Relaxed surfaces of Pt4SeS3 (P-4m2)

Miller indices refer to the conventional cell with roughly a = 3.5 Å, c = 12.4 Å. A slab's termination, or an adsorbate's site, needn't be the most stable one. Unless it was free, the lattice is the bulk crystal's, which may come from another functional.

A (102) slab (16 Pt, 12 S and 4 Se atoms), relaxed in r2SCAN with the first 16 atoms held:
32
Lattice="3.5358 0 0 0 14.2703 0 0 0 25.0037" pbc="T T F"
S 0 5.383 10.181
Se 0 12.518 10.181
Pt 1.768 6.698 10.931
Pt 0 10.209 10.899
Pt 0 3.192 10.967
Pt 1.768 13.951 10.999
S 0 8.014 11.682
S 0 1 11.751
S 0 3.631 13.252
Se 0 10.766 13.252
Pt 0 1.44 14.038
Pt 1.768 4.946 14.002
Pt 0 8.457 13.97
Pt 1.768 12.199 14.07
S 0 6.262 14.753
S 0 13.518 14.823
Se 0 14.212 7.08
S 0 7.042 7.207
Pt 0 11.98 7.908
Pt 1.768 1.311 8.032
Pt 0 4.948 8.014
Pt 1.768 8.347 7.98
S 0 9.725 8.608
S 0 2.679 8.691
S 0 1.901 16.32
Se 0 9.007 16.354
Pt 1.768 3.248 16.987
Pt 0 6.604 16.954
Pt 1.768 10.527 17.012
Pt 0 13.918 16.996
S 0 4.533 17.766
S 0 11.824 17.791

A (114) slab (24 Pt, 18 S and 6 Se atoms), relaxed in r2SCAN:
48
Lattice="5.0004 0 0 0 15.9264 0 0 0 24.075" pbc="T T F"
Se 4.945 9.598 7.07
S 2.667 5.494 7.215
S 4.932 1.533 7.297
S 2.534 13.582 7.312
Pt 3.994 7.409 7.437
Pt 3.643 3.474 7.536
Pt 3.527 11.572 7.569
Pt 3.874 15.475 7.599
Pt 1.21 6.047 8.955
Pt 1.297 10.21 9.026
Pt 1.333 2.091 9.079
S 0.083 4.02 9.137
Se 2.474 8.095 9.079
Pt 1.141 14.097 9.106
S 2.44 0.07 9.213
S 4.989 12.085 9.168
Se 0.015 6.522 11.043
Pt 3.661 0.461 11.139
S 2.518 2.481 11.069
Pt 3.858 4.392 11.08
Pt 3.672 8.532 11.133
S 2.475 10.534 11.058
Pt 3.776 12.458 11.113
S 4.951 14.462 11.097
Pt 1.172 2.911 12.942
Pt 1.161 10.982 12.936
S 4.975 0.909 13.017
Se 2.515 4.921 13.032
Pt 1.357 7.051 12.995
S 0.018 8.962 13.006
S 2.45 12.908 12.978
Pt 1.276 14.911 12.962
S 2.584 7.423 14.938
S 4.94 11.373 14.862
S 2.489 15.285 14.907
Pt 3.797 1.233 15.049
Se 4.974 3.347 14.996
Pt 3.833 9.352 14.996
Pt 3.641 13.273 14.969
Pt 3.71 5.396 15.12
Pt 1.143 7.969 16.539
Pt 1.374 11.894 16.476
Pt 1.027 15.797 16.506
Pt 1.494 4.034 16.638
S 2.431 9.909 16.778
S 0.033 13.788 16.763
S 0.167 5.949 16.86
Se 2.445 1.845 17.005

A (103) slab (32 Pt, 24 S and 8 Se atoms), relaxed in r2SCAN with the first 24 atoms held:
64
Lattice="7.0717 0 0 0 16.3142 0 0 0 24.5192" pbc="T T F"
Pt 0 2.409 10.426
Pt 3.536 2.409 10.426
S 0 0.108 10.784
S 3.536 0.108 10.784
Pt 1.768 5.859 11.051
Pt 5.304 5.859 11.051
Se 0 11.716 11.41
Se 3.536 11.716 11.41
Pt 0 9.313 11.681
Pt 3.536 9.313 11.681
S 0 7.01 12.036
S 3.536 7.01 12.036
Pt 1.768 12.97 12.483
Pt 5.304 12.97 12.483
S 0 2.41 12.753
S 3.536 2.41 12.753
Pt 0 0.11 13.112
Pt 3.536 0.11 13.112
S 0 14.124 13.47
S 3.536 14.124 13.47
Pt 1.768 3.56 13.738
Pt 5.304 3.56 13.738
Se 0 9.417 14.097
Se 3.536 9.417 14.097
S 0.003 2.582 7.344
S 3.533 2.582 7.344
S 0.002 7.061 7.458
S 3.534 7.061 7.458
Pt 0.01 4.852 7.834
Pt 3.526 4.852 7.834
Pt 1.768 1.763 8.449
Pt 5.304 1.775 8.448
Pt 1.768 8.225 8.424
Pt 5.304 8.219 8.424
Se 3.537 14.1 8.575
Se 7.071 14.1 8.575
Pt 3.544 11.749 9.076
Pt 7.064 11.749 9.076
S 3.539 9.407 9.332
S 7.069 9.407 9.332
Pt 1.768 15.318 9.741
Pt 5.304 15.321 9.737
S 0 4.682 10.062
S 3.535 4.682 10.062
Pt 3.685 6.997 14.38
Pt 6.923 6.997 14.38
S 3.558 4.733 14.679
S 7.05 4.733 14.679
Pt 1.768 10.73 15.107
Pt 5.304 10.774 15.057
S 0.016 0.125 15.447
S 3.52 0.125 15.447
Pt 0.057 14.098 15.68
Pt 3.479 14.098 15.68
S 0.008 11.89 16.084
S 3.528 11.89 16.084
Pt 1.768 1.364 16.323
Pt 5.304 1.293 16.352
Se 4.062 7.085 16.805
Se 6.545 7.085 16.805
Pt 3.817 4.644 16.894
Pt 6.791 4.644 16.894
S 3.553 2.464 17.339
S 7.054 2.464 17.339

A (104) slab (40 Pt, 30 S and 10 Se atoms), relaxed in r2SCAN with the first 32 atoms held:
80
Lattice="7.0717 0 0 0 18.8061 0 0 0 26.962" pbc="T T F"
Pt 1.768 5.082 11.669
Pt 5.304 5.082 11.669
Pt 1.768 14.575 11.771
Pt 5.304 14.575 11.771
S 0 6.081 12.808
S 3.536 6.081 12.808
Pt 0 8.412 12.785
Pt 3.536 8.412 12.785
S 0 1.426 12.861
S 3.536 1.426 12.861
Se 0 10.829 12.861
Se 3.536 10.829 12.861
S 0 15.576 12.913
S 3.536 15.576 12.913
Pt 0 17.904 12.888
Pt 3.536 17.904 12.888
Pt 1.768 2.423 13.999
Pt 5.304 2.423 13.999
Pt 1.768 11.916 14.101
Pt 5.304 11.916 14.101
S 0 3.422 15.139
S 3.536 3.422 15.139
Pt 0 5.753 15.116
Pt 3.536 5.753 15.116
Se 0 8.169 15.191
Se 3.536 8.169 15.191
S 0 12.917 15.244
S 3.536 12.917 15.244
Pt 0 15.245 15.218
Pt 3.536 15.245 15.218
S 0 17.572 15.191
S 3.536 17.572 15.191
S 0.045 2.543 6.954
S 3.491 2.543 6.954
S 0.005 6.691 8.211
S 3.53 6.691 8.211
Pt 5.304 2.136 8.297
Pt 0.035 4.442 8.344
Pt 3.501 4.442 8.344
Pt 1.768 2.085 8.405
Pt 1.768 7.681 9.375
Pt 5.304 7.676 9.37
Pt 5.304 18.738 9.891
Pt 1.768 0.127 10.187
S 3.54 8.759 10.447
S 7.068 8.759 10.447
Pt 3.713 1.995 10.479
Pt 6.895 1.995 10.479
S 0.016 4.214 10.523
S 3.52 4.214 10.523
Pt 3.55 11.133 10.549
Pt 7.058 11.133 10.549
Se 3.538 13.527 10.459
Se 7.07 13.527 10.459
S 0.022 17.62 10.574
S 3.514 17.62 10.574
Pt 1.768 9.349 16.354
Pt 5.304 9.361 16.35
Pt 1.768 18.534 16.406
Pt 5.304 18.531 16.362
S 3.569 0.792 17.438
S 7.038 0.792 17.438
Pt 3.543 3.095 17.438
Pt 7.065 3.095 17.438
Pt 0.038 12.591 17.428
Pt 3.498 12.591 17.428
Se 0.49 5.49 17.491
Se 3.046 5.49 17.491
S 0.004 10.344 17.505
S 3.532 10.344 17.505
S 0.014 14.946 17.534
S 3.522 14.946 17.534
Pt 5.304 15.992 18.59
Pt 1.768 16.068 18.568
Pt 3.819 0.433 19.62
Pt 6.789 0.433 19.62
S 3.552 17.012 19.735
S 7.056 17.012 19.735
Se 4.051 2.865 19.852
Se 6.557 2.865 19.852

A (104) slab (40 Pt, 30 S and 10 Se atoms), relaxed in r2SCAN with the first 32 atoms held:
80
Lattice="7.0717 0 0 0 18.8061 0 0 0 26.962" pbc="T T F"
Pt 1.768 5.082 11.669
Pt 5.304 5.082 11.669
Pt 1.768 14.575 11.771
Pt 5.304 14.575 11.771
S 0 6.081 12.808
S 3.536 6.081 12.808
Pt 0 8.412 12.785
Pt 3.536 8.412 12.785
S 0 1.426 12.861
S 3.536 1.426 12.861
Se 0 10.829 12.861
Se 3.536 10.829 12.861
S 0 15.576 12.913
S 3.536 15.576 12.913
Pt 0 17.904 12.888
Pt 3.536 17.904 12.888
Pt 1.768 2.423 13.999
Pt 5.304 2.423 13.999
Pt 1.768 11.916 14.101
Pt 5.304 11.916 14.101
S 0 3.422 15.139
S 3.536 3.422 15.139
Pt 0 5.753 15.116
Pt 3.536 5.753 15.116
Se 0 8.169 15.191
Se 3.536 8.169 15.191
S 0 12.917 15.244
S 3.536 12.917 15.244
Pt 0 15.245 15.218
Pt 3.536 15.245 15.218
S 0 17.572 15.191
S 3.536 17.572 15.191
S 0.025 2.544 7.014
S 3.51 2.544 7.014
S 0.002 6.754 8.196
S 3.534 6.754 8.196
Pt 0.018 4.51 8.314
Pt 3.518 4.51 8.314
Pt 5.304 2.147 8.377
Pt 1.768 2.143 8.451
Pt 1.768 7.732 9.358
Pt 5.304 7.731 9.355
Pt 5.304 18.784 9.974
Pt 1.768 0.085 10.121
Pt 3.632 2.005 10.494
Pt 6.976 2.005 10.494
S 0.01 4.233 10.498
S 3.526 4.233 10.498
S 3.537 8.779 10.452
S 7.071 8.779 10.452
Se 0 13.537 10.455
Se 3.536 13.537 10.455
Pt 0.001 11.145 10.551
Pt 3.535 11.145 10.551
S 0.014 17.599 10.571
S 3.521 17.599 10.571
Pt 5.304 9.362 16.349
Pt 1.768 9.35 16.352
Pt 1.768 18.533 16.408
Pt 5.304 18.53 16.364
S 3.569 0.792 17.439
S 7.038 0.792 17.439
Pt 3.543 3.094 17.438
Pt 7.064 3.094 17.438
Pt 0.038 12.591 17.428
Pt 3.498 12.591 17.428
Se 0.49 5.49 17.491
Se 3.046 5.49 17.491
S 0.004 10.344 17.504
S 3.532 10.344 17.504
S 0.014 14.946 17.535
S 3.522 14.946 17.535
Pt 5.304 15.992 18.59
Pt 1.768 16.068 18.568
Pt 3.82 0.433 19.621
Pt 6.787 0.433 19.621
S 3.552 17.012 19.736
S 7.056 17.012 19.736
Se 4.051 2.866 19.853
Se 6.557 2.866 19.853
